Relaxed structures from a DFT study of atomic H adsorbed on Ir(111) precovered with 15.5 Si per nm²

They can include metastable forms and reference structures, such as a clean host or a free molecule. Learned potentials proposed many of the starting structures, and made any amorphous part.

A slab (Ir150Si25), relaxed in rev-vdW-DF2 with the first 100 atoms held:
175
Lattice="13.643 0 0 -6.8215 11.8152 0 0 0 27.5" pbc="T T F"
Ir 1.364 0.788 6
Ir 4.093 0.788 6
Ir 6.821 0.788 6
Ir 9.55 0.788 6
Ir 12.279 0.788 6
Ir 0 3.151 6
Ir 2.729 3.151 6
Ir 5.457 3.151 6
Ir 8.186 3.151 6
Ir 10.914 3.151 6
Ir -1.364 5.514 6
Ir 1.364 5.514 6
Ir 4.093 5.514 6
Ir 6.822 5.514 6
Ir 9.55 5.514 6
Ir -2.729 7.877 6
Ir 0 7.877 6
Ir 2.729 7.877 6
Ir 5.457 7.877 6
Ir 8.186 7.877 6
Ir -4.093 10.24 6
Ir -1.364 10.24 6
Ir 1.364 10.24 6
Ir 4.093 10.24 6
Ir 6.822 10.24 6
Ir 0 0 8.228
Ir 2.729 0 8.228
Ir 5.457 0 8.228
Ir 8.186 0 8.228
Ir 10.914 0 8.228
Ir -1.364 2.363 8.228
Ir 1.364 2.363 8.228
Ir 4.093 2.363 8.228
Ir 6.822 2.363 8.228
Ir 9.55 2.363 8.228
Ir -2.729 4.726 8.228
Ir 0 4.726 8.228
Ir 2.729 4.726 8.228
Ir 5.457 4.726 8.228
Ir 8.186 4.726 8.228
Ir -4.093 7.089 8.228
Ir -1.364 7.089 8.228
Ir 1.364 7.089 8.228
Ir 4.093 7.089 8.228
Ir 6.821 7.089 8.228
Ir -5.457 9.452 8.228
Ir -2.729 9.452 8.228
Ir 0 9.452 8.228
Ir 2.729 9.452 8.228
Ir 5.457 9.452 8.228
Ir 0 1.575 10.456
Ir 2.729 1.575 10.456
Ir 5.457 1.575 10.456
Ir 8.186 1.575 10.456
Ir 10.914 1.575 10.456
Ir -1.364 3.938 10.456
Ir 1.364 3.938 10.456
Ir 4.093 3.938 10.456
Ir 6.822 3.938 10.456
Ir 9.55 3.938 10.456
Ir -2.729 6.301 10.456
Ir 0 6.301 10.456
Ir 2.729 6.301 10.456
Ir 5.457 6.301 10.456
Ir 8.186 6.301 10.456
Ir -4.093 8.665 10.456
Ir -1.364 8.665 10.456
Ir 1.364 8.665 10.456
Ir 4.093 8.665 10.456
Ir 6.821 8.665 10.456
Ir -5.457 11.027 10.456
Ir -2.729 11.027 10.456
Ir 0 11.027 10.456
Ir 2.729 11.027 10.456
Ir 5.457 11.027 10.456
Ir 1.364 0.788 12.684
Ir 4.093 0.788 12.684
Ir 6.821 0.788 12.684
Ir 9.55 0.788 12.684
Ir 12.279 0.788 12.684
Ir 0 3.151 12.684
Ir 2.729 3.151 12.684
Ir 5.457 3.151 12.684
Ir 8.186 3.151 12.684
Ir 10.914 3.151 12.684
Ir -1.364 5.514 12.684
Ir 1.364 5.514 12.684
Ir 4.093 5.514 12.684
Ir 6.822 5.514 12.684
Ir 9.55 5.514 12.684
Ir -2.729 7.877 12.684
Ir 0 7.877 12.684
Ir 2.729 7.877 12.684
Ir 5.457 7.877 12.684
Ir 8.186 7.877 12.684
Ir -4.093 10.24 12.684
Ir -1.364 10.24 12.684
Ir 1.364 10.24 12.684
Ir 4.093 10.24 12.684
Ir 6.822 10.24 12.684
Ir 2.726 0 14.901
Ir 5.455 0.001 14.901
Ir 8.184 0.001 14.901
Ir 10.912 0.001 14.901
Ir 13.641 0.001 14.901
Ir 1.362 2.364 14.901
Ir 4.091 2.364 14.901
Ir 6.819 2.363 14.901
Ir 9.548 2.363 14.901
Ir 12.276 2.363 14.901
Ir -0.002 4.726 14.901
Ir 2.726 4.727 14.901
Ir 5.455 4.727 14.901
Ir 8.184 4.726 14.901
Ir 10.912 4.726 14.901
Ir -1.367 7.09 14.901
Ir 1.362 7.09 14.901
Ir 4.091 7.09 14.901
Ir 6.819 7.09 14.901
Ir 9.548 7.09 14.901
Ir -2.731 9.453 14.901
Ir -0.002 9.453 14.901
Ir 2.726 9.453 14.901
Ir 5.455 9.453 14.901
Ir 8.184 9.453 14.901
Ir -0.001 1.574 17.198
Ir 2.728 1.574 17.198
Ir 5.457 1.574 17.198
Ir 8.185 1.574 17.199
Ir 10.914 1.574 17.199
Ir -1.365 3.937 17.198
Ir 1.364 3.937 17.198
Ir 4.092 3.937 17.198
Ir 6.821 3.937 17.198
Ir 9.55 3.937 17.198
Ir -2.729 6.3 17.198
Ir -0.001 6.3 17.197
Ir 2.728 6.3 17.198
Ir 5.457 6.3 17.198
Ir 8.185 6.3 17.198
Ir -4.093 8.663 17.198
Ir -1.365 8.663 17.198
Ir 1.364 8.662 17.198
Ir 4.092 8.663 17.198
Ir 6.821 8.663 17.198
Ir -5.458 11.026 17.198
Ir -2.729 11.026 17.198
Ir -0.001 11.025 17.198
Ir 2.728 11.025 17.199
Ir 5.457 11.026 17.198
Si -1.361 2.361 19.155
Si 1.367 2.361 19.155
Si 4.094 2.361 19.155
Si 6.823 2.361 19.155
Si 9.553 2.363 19.154
Si -2.725 4.725 19.155
Si 0.003 4.724 19.155
Si 2.731 4.724 19.155
Si 5.459 4.724 19.155
Si 8.188 4.725 19.154
Si -4.091 7.087 19.155
Si -1.362 7.087 19.155
Si 1.366 7.086 19.155
Si 4.095 7.086 19.155
Si 6.824 7.087 19.155
Si -5.455 9.45 19.155
Si -2.727 9.45 19.155
Si 0.002 9.449 19.155
Si 2.731 9.449 19.155
Si 5.46 9.45 19.155
Si -6.818 11.813 19.155
Si -4.091 11.813 19.155
Si -1.362 11.813 19.153
Si 1.366 11.813 19.153
Si 4.096 11.812 19.154

A slab (Ir150Si25), relaxed in rev-vdW-DF2 with the first 100 atoms held:
175
Lattice="13.643 0 0 -6.8215 11.8152 0 0 0 27.5" pbc="T T F"
Ir 1.364 0.788 6
Ir 4.093 0.788 6
Ir 6.821 0.788 6
Ir 9.55 0.788 6
Ir 12.279 0.788 6
Ir 0 3.151 6
Ir 2.729 3.151 6
Ir 5.457 3.151 6
Ir 8.186 3.151 6
Ir 10.914 3.151 6
Ir -1.364 5.514 6
Ir 1.364 5.514 6
Ir 4.093 5.514 6
Ir 6.822 5.514 6
Ir 9.55 5.514 6
Ir -2.729 7.877 6
Ir 0 7.877 6
Ir 2.729 7.877 6
Ir 5.457 7.877 6
Ir 8.186 7.877 6
Ir -4.093 10.24 6
Ir -1.364 10.24 6
Ir 1.364 10.24 6
Ir 4.093 10.24 6
Ir 6.822 10.24 6
Ir 0 0 8.228
Ir 2.729 0 8.228
Ir 5.457 0 8.228
Ir 8.186 0 8.228
Ir 10.914 0 8.228
Ir -1.364 2.363 8.228
Ir 1.364 2.363 8.228
Ir 4.093 2.363 8.228
Ir 6.822 2.363 8.228
Ir 9.55 2.363 8.228
Ir -2.729 4.726 8.228
Ir 0 4.726 8.228
Ir 2.729 4.726 8.228
Ir 5.457 4.726 8.228
Ir 8.186 4.726 8.228
Ir -4.093 7.089 8.228
Ir -1.364 7.089 8.228
Ir 1.364 7.089 8.228
Ir 4.093 7.089 8.228
Ir 6.821 7.089 8.228
Ir -5.457 9.452 8.228
Ir -2.729 9.452 8.228
Ir 0 9.452 8.228
Ir 2.729 9.452 8.228
Ir 5.457 9.452 8.228
Ir 0 1.575 10.456
Ir 2.729 1.575 10.456
Ir 5.457 1.575 10.456
Ir 8.186 1.575 10.456
Ir 10.914 1.575 10.456
Ir -1.364 3.938 10.456
Ir 1.364 3.938 10.456
Ir 4.093 3.938 10.456
Ir 6.822 3.938 10.456
Ir 9.55 3.938 10.456
Ir -2.729 6.301 10.456
Ir 0 6.301 10.456
Ir 2.729 6.301 10.456
Ir 5.457 6.301 10.456
Ir 8.186 6.301 10.456
Ir -4.093 8.665 10.456
Ir -1.364 8.665 10.456
Ir 1.364 8.665 10.456
Ir 4.093 8.665 10.456
Ir 6.821 8.665 10.456
Ir -5.457 11.027 10.456
Ir -2.729 11.027 10.456
Ir 0 11.027 10.456
Ir 2.729 11.027 10.456
Ir 5.457 11.027 10.456
Ir 1.364 0.788 12.684
Ir 4.093 0.788 12.684
Ir 6.821 0.788 12.684
Ir 9.55 0.788 12.684
Ir 12.279 0.788 12.684
Ir 0 3.151 12.684
Ir 2.729 3.151 12.684
Ir 5.457 3.151 12.684
Ir 8.186 3.151 12.684
Ir 10.914 3.151 12.684
Ir -1.364 5.514 12.684
Ir 1.364 5.514 12.684
Ir 4.093 5.514 12.684
Ir 6.822 5.514 12.684
Ir 9.55 5.514 12.684
Ir -2.729 7.877 12.684
Ir 0 7.877 12.684
Ir 2.729 7.877 12.684
Ir 5.457 7.877 12.684
Ir 8.186 7.877 12.684
Ir -4.093 10.24 12.684
Ir -1.364 10.24 12.684
Ir 1.364 10.24 12.684
Ir 4.093 10.24 12.684
Ir 6.822 10.24 12.684
Ir 0.01 0.002 14.893
Ir 2.726 0.014 14.923
Ir 5.457 0.009 14.893
Ir 8.185 0.016 14.912
Ir 10.905 0.002 14.89
Ir -1.367 2.376 14.896
Ir 1.376 2.364 14.91
Ir 4.08 2.358 14.926
Ir 6.833 2.354 14.919
Ir 9.537 2.365 14.916
Ir -2.734 4.748 14.905
Ir 0.004 4.739 14.891
Ir 2.728 4.737 14.898
Ir 5.45 4.728 14.868
Ir 8.191 4.725 14.873
Ir -4.077 7.089 14.905
Ir -1.369 7.078 14.914
Ir 1.371 7.075 14.918
Ir 4.083 7.087 14.894
Ir 6.817 7.098 14.882
Ir -5.459 9.47 14.914
Ir -2.729 9.46 14.886
Ir -0.002 9.466 14.885
Ir 2.724 9.462 14.895
Ir 5.457 9.467 14.889
Ir -0.037 1.605 17.104
Ir 10.934 1.6 17.111
Ir -1.38 3.941 17.109
Ir 4.095 3.946 17.123
Ir 6.828 3.94 17.104
Ir 5.485 6.325 17.117
Ir 8.15 6.33 17.103
Ir -1.372 8.65 17.089
Ir 1.361 8.655 17.103
Ir 4.091 8.664 17.147
Ir 6.807 8.655 17.123
Ir 5.458 1.63 17.171
Ir 1.375 3.97 17.207
Ir 9.54 3.963 17.224
Ir -0.009 6.352 17.228
Ir -4.101 8.675 17.159
Ir -2.751 11.04 17.205
Ir 0.011 11.05 17.199
Ir 5.454 11.037 17.193
Ir 2.743 1.6 17.312
Ir 2.736 11.044 17.276
Ir 8.166 1.613 17.398
Ir 2.717 6.347 17.395
Ir -2.718 6.354 17.422
Ir -5.475 11.047 17.386
Si 5.513 4.72 19.045
Si 8.073 4.793 19.036
Si -1.358 11.763 19.041
Si 11.003 0.038 19.149
Si 13.516 0.168 19.139
Si 0.959 2.438 19.131
Si 2.852 4.512 19.099
Si -0.113 4.566 19.088
Si 9.005 7.258 19.122
Si -2.635 9.269 19.078
Si -0.022 9.298 19.053
Si 2.664 9.285 19.083
Si 5.439 9.398 19.149
Si 9.979 2.391 19.155
Si 11.022 4.504 19.158
Si 4.641 7.134 19.176
Si 7.906 9.4 19.224
Si 1.348 11.447 19.208
Si -4.029 11.345 19.302
Si 5.494 2.341 19.499
Si -0.024 6.91 19.614
Si 3.131 1.85 19.759
Si 2.39 6.748 19.832
Si 7.834 1.839 19.896
Si -2.468 6.749 19.915

A slab (Ir150Si25), relaxed in rev-vdW-DF2 with the first 100 atoms held:
175
Lattice="13.643 0 0 -6.8215 11.8152 0 0 0 27.5" pbc="T T F"
Ir 1.364 0.788 6
Ir 4.093 0.788 6
Ir 6.821 0.788 6
Ir 9.55 0.788 6
Ir 12.279 0.788 6
Ir 0 3.151 6
Ir 2.729 3.151 6
Ir 5.457 3.151 6
Ir 8.186 3.151 6
Ir 10.914 3.151 6
Ir -1.364 5.514 6
Ir 1.364 5.514 6
Ir 4.093 5.514 6
Ir 6.822 5.514 6
Ir 9.55 5.514 6
Ir -2.729 7.877 6
Ir 0 7.877 6
Ir 2.729 7.877 6
Ir 5.457 7.877 6
Ir 8.186 7.877 6
Ir -4.093 10.24 6
Ir -1.364 10.24 6
Ir 1.364 10.24 6
Ir 4.093 10.24 6
Ir 6.822 10.24 6
Ir 0 0 8.228
Ir 2.729 0 8.228
Ir 5.457 0 8.228
Ir 8.186 0 8.228
Ir 10.914 0 8.228
Ir -1.364 2.363 8.228
Ir 1.364 2.363 8.228
Ir 4.093 2.363 8.228
Ir 6.822 2.363 8.228
Ir 9.55 2.363 8.228
Ir -2.729 4.726 8.228
Ir 0 4.726 8.228
Ir 2.729 4.726 8.228
Ir 5.457 4.726 8.228
Ir 8.186 4.726 8.228
Ir -4.093 7.089 8.228
Ir -1.364 7.089 8.228
Ir 1.364 7.089 8.228
Ir 4.093 7.089 8.228
Ir 6.821 7.089 8.228
Ir -5.457 9.452 8.228
Ir -2.729 9.452 8.228
Ir 0 9.452 8.228
Ir 2.729 9.452 8.228
Ir 5.457 9.452 8.228
Ir 0 1.575 10.456
Ir 2.729 1.575 10.456
Ir 5.457 1.575 10.456
Ir 8.186 1.575 10.456
Ir 10.914 1.575 10.456
Ir -1.364 3.938 10.456
Ir 1.364 3.938 10.456
Ir 4.093 3.938 10.456
Ir 6.822 3.938 10.456
Ir 9.55 3.938 10.456
Ir -2.729 6.301 10.456
Ir 0 6.301 10.456
Ir 2.729 6.301 10.456
Ir 5.457 6.301 10.456
Ir 8.186 6.301 10.456
Ir -4.093 8.665 10.456
Ir -1.364 8.665 10.456
Ir 1.364 8.665 10.456
Ir 4.093 8.665 10.456
Ir 6.821 8.665 10.456
Ir -5.457 11.027 10.456
Ir -2.729 11.027 10.456
Ir 0 11.027 10.456
Ir 2.729 11.027 10.456
Ir 5.457 11.027 10.456
Ir 1.364 0.788 12.684
Ir 4.093 0.788 12.684
Ir 6.821 0.788 12.684
Ir 9.55 0.788 12.684
Ir 12.279 0.788 12.684
Ir 0 3.151 12.684
Ir 2.729 3.151 12.684
Ir 5.457 3.151 12.684
Ir 8.186 3.151 12.684
Ir 10.914 3.151 12.684
Ir -1.364 5.514 12.684
Ir 1.364 5.514 12.684
Ir 4.093 5.514 12.684
Ir 6.822 5.514 12.684
Ir 9.55 5.514 12.684
Ir -2.729 7.877 12.684
Ir 0 7.877 12.684
Ir 2.729 7.877 12.684
Ir 5.457 7.877 12.684
Ir 8.186 7.877 12.684
Ir -4.093 10.24 12.684
Ir -1.364 10.24 12.684
Ir 1.364 10.24 12.684
Ir 4.093 10.24 12.684
Ir 6.822 10.24 12.684
Ir -0.002 0.001 14.902
Ir 2.727 0.001 14.902
Ir 5.455 0.001 14.902
Ir 8.184 0.001 14.902
Ir 10.912 0.001 14.902
Ir -1.366 2.364 14.902
Ir 1.362 2.364 14.902
Ir 4.091 2.364 14.902
Ir 6.82 2.364 14.902
Ir 9.548 2.364 14.902
Ir -2.731 4.727 14.902
Ir -0.002 4.727 14.902
Ir 2.727 4.727 14.902
Ir 5.455 4.727 14.902
Ir 8.184 4.727 14.902
Ir -4.095 7.09 14.902
Ir -1.366 7.09 14.902
Ir 1.362 7.09 14.902
Ir 4.091 7.09 14.902
Ir 6.82 7.09 14.902
Ir -5.459 9.453 14.902
Ir -2.731 9.453 14.902
Ir -0.002 9.453 14.902
Ir 2.727 9.453 14.902
Ir 5.455 9.453 14.902
Ir 0.003 1.573 17.204
Ir 2.732 1.573 17.204
Ir 5.461 1.573 17.204
Ir 8.189 1.573 17.204
Ir 10.918 1.573 17.204
Ir -1.361 3.937 17.204
Ir 1.368 3.936 17.204
Ir 4.096 3.937 17.204
Ir 6.825 3.936 17.204
Ir 9.553 3.937 17.204
Ir -2.725 6.3 17.204
Ir 0.003 6.299 17.204
Ir 2.732 6.299 17.204
Ir 5.461 6.299 17.204
Ir 8.189 6.299 17.204
Ir -4.09 8.663 17.204
Ir -1.361 8.662 17.204
Ir 1.368 8.662 17.204
Ir 4.096 8.662 17.204
Ir 6.825 8.662 17.204
Ir -5.454 11.026 17.204
Ir -2.725 11.025 17.204
Ir 0.003 11.026 17.204
Ir 2.732 11.026 17.204
Ir 5.461 11.025 17.204
Si 1.361 0.79 19.167
Si 4.09 0.789 19.167
Si 6.819 0.79 19.167
Si 9.547 0.789 19.167
Si 12.276 0.789 19.167
Si -0.004 3.153 19.167
Si 2.725 3.152 19.167
Si 5.453 3.152 19.167
Si 8.182 3.153 19.167
Si 10.911 3.152 19.167
Si -1.367 5.516 19.167
Si 1.362 5.515 19.167
Si 4.09 5.516 19.167
Si 6.819 5.515 19.167
Si 9.547 5.516 19.167
Si -2.732 7.879 19.167
Si -0.003 7.878 19.167
Si 2.725 7.879 19.167
Si 5.454 7.879 19.167
Si 8.183 7.878 19.167
Si -4.097 10.242 19.167
Si -1.367 10.242 19.167
Si 1.361 10.242 19.167
Si 4.09 10.242 19.167
Si 6.818 10.242 19.167

A slab (HIr150Si25), relaxed in rev-vdW-DF2 with the first 100 atoms held:
176
Lattice="13.643 0 0 -6.8215 11.8152 0 0 0 27.5" pbc="T T F"
Ir 1.364 0.788 6
Ir 4.093 0.788 6
Ir 6.821 0.788 6
Ir 9.55 0.788 6
Ir 12.279 0.788 6
Ir 0 3.151 6
Ir 2.729 3.151 6
Ir 5.457 3.151 6
Ir 8.186 3.151 6
Ir 10.914 3.151 6
Ir -1.364 5.514 6
Ir 1.364 5.514 6
Ir 4.093 5.514 6
Ir 6.822 5.514 6
Ir 9.55 5.514 6
Ir -2.729 7.877 6
Ir 0 7.877 6
Ir 2.729 7.877 6
Ir 5.457 7.877 6
Ir 8.186 7.877 6
Ir -4.093 10.24 6
Ir -1.364 10.24 6
Ir 1.364 10.24 6
Ir 4.093 10.24 6
Ir 6.822 10.24 6
Ir 0 0 8.228
Ir 2.729 0 8.228
Ir 5.457 0 8.228
Ir 8.186 0 8.228
Ir 10.914 0 8.228
Ir -1.364 2.363 8.228
Ir 1.364 2.363 8.228
Ir 4.093 2.363 8.228
Ir 6.822 2.363 8.228
Ir 9.55 2.363 8.228
Ir -2.729 4.726 8.228
Ir 0 4.726 8.228
Ir 2.729 4.726 8.228
Ir 5.457 4.726 8.228
Ir 8.186 4.726 8.228
Ir -4.093 7.089 8.228
Ir -1.364 7.089 8.228
Ir 1.364 7.089 8.228
Ir 4.093 7.089 8.228
Ir 6.821 7.089 8.228
Ir -5.457 9.452 8.228
Ir -2.729 9.452 8.228
Ir 0 9.452 8.228
Ir 2.729 9.452 8.228
Ir 5.457 9.452 8.228
Ir 0 1.575 10.456
Ir 2.729 1.575 10.456
Ir 5.457 1.575 10.456
Ir 8.186 1.575 10.456
Ir 10.914 1.575 10.456
Ir -1.364 3.938 10.456
Ir 1.364 3.938 10.456
Ir 4.093 3.938 10.456
Ir 6.822 3.938 10.456
Ir 9.55 3.938 10.456
Ir -2.729 6.301 10.456
Ir 0 6.301 10.456
Ir 2.729 6.301 10.456
Ir 5.457 6.301 10.456
Ir 8.186 6.301 10.456
Ir -4.093 8.665 10.456
Ir -1.364 8.665 10.456
Ir 1.364 8.665 10.456
Ir 4.093 8.665 10.456
Ir 6.821 8.665 10.456
Ir -5.457 11.027 10.456
Ir -2.729 11.027 10.456
Ir 0 11.027 10.456
Ir 2.729 11.027 10.456
Ir 5.457 11.027 10.456
Ir 1.364 0.788 12.684
Ir 4.093 0.788 12.684
Ir 6.821 0.788 12.684
Ir 9.55 0.788 12.684
Ir 12.279 0.788 12.684
Ir 0 3.151 12.684
Ir 2.729 3.151 12.684
Ir 5.457 3.151 12.684
Ir 8.186 3.151 12.684
Ir 10.914 3.151 12.684
Ir -1.364 5.514 12.684
Ir 1.364 5.514 12.684
Ir 4.093 5.514 12.684
Ir 6.822 5.514 12.684
Ir 9.55 5.514 12.684
Ir -2.729 7.877 12.684
Ir 0 7.877 12.684
Ir 2.729 7.877 12.684
Ir 5.457 7.877 12.684
Ir 8.186 7.877 12.684
Ir -4.093 10.24 12.684
Ir -1.364 10.24 12.684
Ir 1.364 10.24 12.684
Ir 4.093 10.24 12.684
Ir 6.822 10.24 12.684
Ir 0 0.003 14.9
Ir 2.727 0.001 14.9
Ir 5.455 0.001 14.9
Ir 8.182 0.003 14.9
Ir 10.913 0 14.895
Ir -1.367 2.369 14.905
Ir 1.361 2.365 14.899
Ir 4.091 2.364 14.9
Ir 6.822 2.365 14.9
Ir 9.55 2.369 14.907
Ir -2.73 4.727 14.908
Ir -0.006 4.726 14.904
Ir 2.726 4.725 14.9
Ir 5.456 4.725 14.9
Ir 8.189 4.726 14.906
Ir -4.091 7.086 14.906
Ir -1.369 7.086 14.907
Ir 1.364 7.091 14.895
Ir 4.091 7.09 14.898
Ir 6.819 7.091 14.895
Ir -5.457 9.454 14.9
Ir -2.73 9.451 14.9
Ir -0.004 9.454 14.9
Ir 2.727 9.453 14.899
Ir 5.456 9.453 14.898
Ir 0.002 1.569 17.205
Ir 2.729 1.575 17.197
Ir 5.457 1.575 17.197
Ir 8.186 1.57 17.207
Ir 10.916 1.561 17.168
Ir -1.345 3.927 17.241
Ir 1.37 3.94 17.206
Ir 4.093 3.937 17.191
Ir 6.817 3.941 17.205
Ir 0.013 6.307 17.168
Ir 2.733 6.302 17.194
Ir 5.453 6.302 17.193
Ir 8.172 6.31 17.167
Ir -4.097 8.667 17.205
Ir -1.36 8.667 17.207
Ir 1.366 8.668 17.194
Ir 4.093 8.664 17.2
Ir 6.819 8.668 17.194
Ir -5.456 11.028 17.191
Ir -2.729 11.027 17.197
Ir -0.001 11.028 17.19
Ir 2.727 11.024 17.194
Ir 5.459 11.024 17.194
Ir 9.534 3.929 17.254
Ir -2.729 6.319 17.254
Si -2.716 4.718 19.006
Si 1.39 7.1 19.147
Si 6.798 7.102 19.146
Si 4.096 11.788 19.146
Si 2.732 -0.001 19.157
Si 5.458 -0.001 19.156
Si 9.548 2.274 19.158
Si 12.29 2.277 19.156
Si 1.381 2.353 19.159
Si 4.095 2.361 19.157
Si 6.809 2.353 19.158
Si 2.751 4.726 19.158
Si 5.44 4.727 19.157
Si 0.082 4.76 19.157
Si 8.106 4.762 19.155
Si -1.287 7.136 19.158
Si 4.094 7.087 19.155
Si 9.478 7.14 19.155
Si -5.467 9.467 19.157
Si -2.726 9.468 19.158
Si 0.014 9.466 19.158
Si 2.731 9.45 19.155
Si 5.46 9.452 19.155
Si -6.81 11.796 19.158
Si 1.359 11.796 19.158
H 10.906 4.737 20.493

A slab (HIr150Si25), relaxed in rev-vdW-DF2 with the first 100 atoms held:
176
Lattice="13.643 0 0 -6.8215 11.8152 0 0 0 27.5" pbc="T T F"
Ir 1.364 0.788 6
Ir 4.093 0.788 6
Ir 6.821 0.788 6
Ir 9.55 0.788 6
Ir 12.279 0.788 6
Ir 0 3.151 6
Ir 2.729 3.151 6
Ir 5.457 3.151 6
Ir 8.186 3.151 6
Ir 10.914 3.151 6
Ir -1.364 5.514 6
Ir 1.364 5.514 6
Ir 4.093 5.514 6
Ir 6.822 5.514 6
Ir 9.55 5.514 6
Ir -2.729 7.877 6
Ir 0 7.877 6
Ir 2.729 7.877 6
Ir 5.457 7.877 6
Ir 8.186 7.877 6
Ir -4.093 10.24 6
Ir -1.364 10.24 6
Ir 1.364 10.24 6
Ir 4.093 10.24 6
Ir 6.822 10.24 6
Ir 0 0 8.228
Ir 2.729 0 8.228
Ir 5.457 0 8.228
Ir 8.186 0 8.228
Ir 10.914 0 8.228
Ir -1.364 2.363 8.228
Ir 1.364 2.363 8.228
Ir 4.093 2.363 8.228
Ir 6.822 2.363 8.228
Ir 9.55 2.363 8.228
Ir -2.729 4.726 8.228
Ir 0 4.726 8.228
Ir 2.729 4.726 8.228
Ir 5.457 4.726 8.228
Ir 8.186 4.726 8.228
Ir -4.093 7.089 8.228
Ir -1.364 7.089 8.228
Ir 1.364 7.089 8.228
Ir 4.093 7.089 8.228
Ir 6.821 7.089 8.228
Ir -5.457 9.452 8.228
Ir -2.729 9.452 8.228
Ir 0 9.452 8.228
Ir 2.729 9.452 8.228
Ir 5.457 9.452 8.228
Ir 0 1.575 10.456
Ir 2.729 1.575 10.456
Ir 5.457 1.575 10.456
Ir 8.186 1.575 10.456
Ir 10.914 1.575 10.456
Ir -1.364 3.938 10.456
Ir 1.364 3.938 10.456
Ir 4.093 3.938 10.456
Ir 6.822 3.938 10.456
Ir 9.55 3.938 10.456
Ir -2.729 6.301 10.456
Ir 0 6.301 10.456
Ir 2.729 6.301 10.456
Ir 5.457 6.301 10.456
Ir 8.186 6.301 10.456
Ir -4.093 8.665 10.456
Ir -1.364 8.665 10.456
Ir 1.364 8.665 10.456
Ir 4.093 8.665 10.456
Ir 6.821 8.665 10.456
Ir -5.457 11.027 10.456
Ir -2.729 11.027 10.456
Ir 0 11.027 10.456
Ir 2.729 11.027 10.456
Ir 5.457 11.027 10.456
Ir 1.364 0.788 12.684
Ir 4.093 0.788 12.684
Ir 6.821 0.788 12.684
Ir 9.55 0.788 12.684
Ir 12.279 0.788 12.684
Ir 0 3.151 12.684
Ir 2.729 3.151 12.684
Ir 5.457 3.151 12.684
Ir 8.186 3.151 12.684
Ir 10.914 3.151 12.684
Ir -1.364 5.514 12.684
Ir 1.364 5.514 12.684
Ir 4.093 5.514 12.684
Ir 6.822 5.514 12.684
Ir 9.55 5.514 12.684
Ir -2.729 7.877 12.684
Ir 0 7.877 12.684
Ir 2.729 7.877 12.684
Ir 5.457 7.877 12.684
Ir 8.186 7.877 12.684
Ir -4.093 10.24 12.684
Ir -1.364 10.24 12.684
Ir 1.364 10.24 12.684
Ir 4.093 10.24 12.684
Ir 6.822 10.24 12.684
Ir -0.002 0.001 14.897
Ir 2.729 0.001 14.899
Ir 8.182 0.001 14.899
Ir 10.913 0.001 14.898
Ir 1.364 2.365 14.899
Ir 4.092 2.364 14.899
Ir 6.82 2.364 14.9
Ir 9.547 2.366 14.9
Ir 12.277 2.363 14.894
Ir -2.729 4.732 14.906
Ir -0.003 4.731 14.903
Ir 2.726 4.728 14.899
Ir 5.456 4.726 14.899
Ir 8.186 4.728 14.899
Ir -4.089 7.088 14.905
Ir -1.366 7.09 14.907
Ir 1.358 7.089 14.903
Ir 4.091 7.088 14.899
Ir 6.82 7.088 14.899
Ir -2.726 9.449 14.905
Ir -0.005 9.449 14.906
Ir 2.728 9.454 14.894
Ir 5.456 9.453 14.897
Ir 8.183 9.454 14.895
Ir -1.366 11.814 14.899
Ir 0.002 1.572 17.194
Ir 2.731 1.576 17.19
Ir 5.457 1.575 17.196
Ir 8.185 1.576 17.189
Ir 10.913 1.572 17.194
Ir -1.363 3.924 17.167
Ir 1.366 3.932 17.205
Ir 4.093 3.938 17.196
Ir 6.822 3.938 17.197
Ir 9.551 3.933 17.207
Ir 0.02 6.29 17.237
Ir 2.735 6.303 17.206
Ir 5.458 6.3 17.19
Ir 8.182 6.304 17.205
Ir -4.106 8.672 17.166
Ir 1.377 8.67 17.167
Ir 4.097 8.665 17.194
Ir 6.817 8.665 17.193
Ir -5.46 11.031 17.193
Ir -2.732 11.03 17.204
Ir 0.005 11.03 17.207
Ir 2.731 11.031 17.194
Ir 5.458 11.027 17.199
Ir -2.744 6.293 17.253
Ir -1.364 8.682 17.255
Si -1.346 7.076 19.006
Si 12.282 2.335 19.145
Si 2.754 9.463 19.145
Si 8.164 9.465 19.146
Si 0.003 0 19.154
Si 2.72 0.014 19.156
Si 5.46 0.017 19.157
Si 8.2 0.014 19.157
Si 1.377 2.343 19.157
Si 9.545 2.344 19.157
Si 4.096 2.363 19.155
Si 6.823 2.362 19.155
Si 0.011 4.637 19.155
Si 10.914 4.638 19.157
Si 2.745 4.717 19.159
Si 5.459 4.723 19.156
Si 8.173 4.715 19.158
Si 1.447 7.123 19.155
Si 4.117 7.088 19.157
Si 6.805 7.091 19.156
Si 9.472 7.126 19.154
Si 5.458 9.45 19.154
Si -2.799 9.503 19.153
Si 0.075 9.498 19.157
Si 4.096 11.813 19.154
H -1.377 7.101 20.493
